Relaxed surfaces of Ni2B (I4/mcm)

Miller indices refer to the conventional cell with roughly a = 5.0 Å, c = 4.2 Å. A slab's termination, or an adsorbate's site, needn't be the most stable one. Unless it was free, the lattice is the bulk crystal's, which may come from another functional.

A (101) slab with CO added as an adsorbate (B12CNi24O), relaxed in RPBE with the first 22 atoms held:
38
Lattice="3.0281 3.9909 0 -5.2598 3.9909 0 0 0 22.6597" pbc="T T F"
Ni 0.475 1.707 5.817
Ni -0.641 5.698 5.817
B -4.681 3.57 6.124
B -0.537 3.57 6.124
Ni -2.66 4.031 6.222
Ni 1.484 4.031 6.222
Ni -1.527 2.201 7.338
Ni -2.643 6.192 7.338
B -3.594 2.743 7.576
B 0.55 2.743 7.576
Ni -4.637 4.593 7.93
Ni -0.493 4.593 7.93
Ni -2.547 3.99 9
Ni 1.597 3.99 9
B -2.455 1.867 9.291
B -3.571 5.857 9.291
Ni -0.396 2.378 9.505
Ni -1.512 6.369 9.505
Ni -4.544 4.515 10.654
Ni -0.4 4.515 10.654
B -2.485 5.026 10.868
B 1.659 5.026 10.868
Ni -2.378 2.902 11.163
Ni 1.739 2.906 11.161
Ni -1.418 6.303 12.206
Ni -0.296 2.266 12.276
B -0.223 0.175 12.617
B -1.355 4.162 12.57
Ni -3.428 4.717 12.817
Ni 0.728 4.692 12.816
Ni -2.309 2.875 13.916
Ni 1.895 2.895 13.944
B -4.388 3.332 14.003
B -0.284 3.36 14.019
Ni -1.292 5.201 14.322
Ni -0.159 1.281 14.485
C -0.143 1.304 16.269
O -0.124 1.311 17.423

A (101) slab with CO added as an adsorbate (B12CNi24O), relaxed in RPBE with the first 22 atoms held:
38
Lattice="3.0281 3.9909 0 -5.2598 3.9909 0 0 0 22.6597" pbc="T T F"
Ni 0.475 1.707 5.817
Ni -0.641 5.698 5.817
B -4.681 3.57 6.124
B -0.537 3.57 6.124
Ni -2.66 4.031 6.222
Ni 1.484 4.031 6.222
Ni -1.527 2.201 7.338
Ni -2.643 6.192 7.338
B -3.594 2.743 7.576
B 0.55 2.743 7.576
Ni -4.637 4.593 7.93
Ni -0.493 4.593 7.93
Ni -2.547 3.99 9
Ni 1.597 3.99 9
B -2.455 1.867 9.291
B -3.571 5.857 9.291
Ni -0.396 2.378 9.505
Ni -1.512 6.369 9.505
Ni -4.544 4.515 10.654
Ni -0.4 4.515 10.654
B -2.485 5.026 10.868
B 1.659 5.026 10.868
Ni -2.396 2.907 11.172
Ni 1.75 2.9 11.153
Ni -0.306 2.309 12.217
Ni -1.423 6.256 12.229
B -1.326 4.143 12.649
B 2.798 4.155 12.562
Ni -3.37 4.648 12.841
Ni 0.735 4.724 12.797
Ni 1.835 2.841 13.878
B -0.219 3.31 14.001
B -1.448 7.364 13.982
Ni -2.264 2.891 14.169
Ni -0.18 1.199 14.329
Ni -1.143 5.292 14.461
C 0.345 5.906 15.686
O 0.457 5.633 16.822
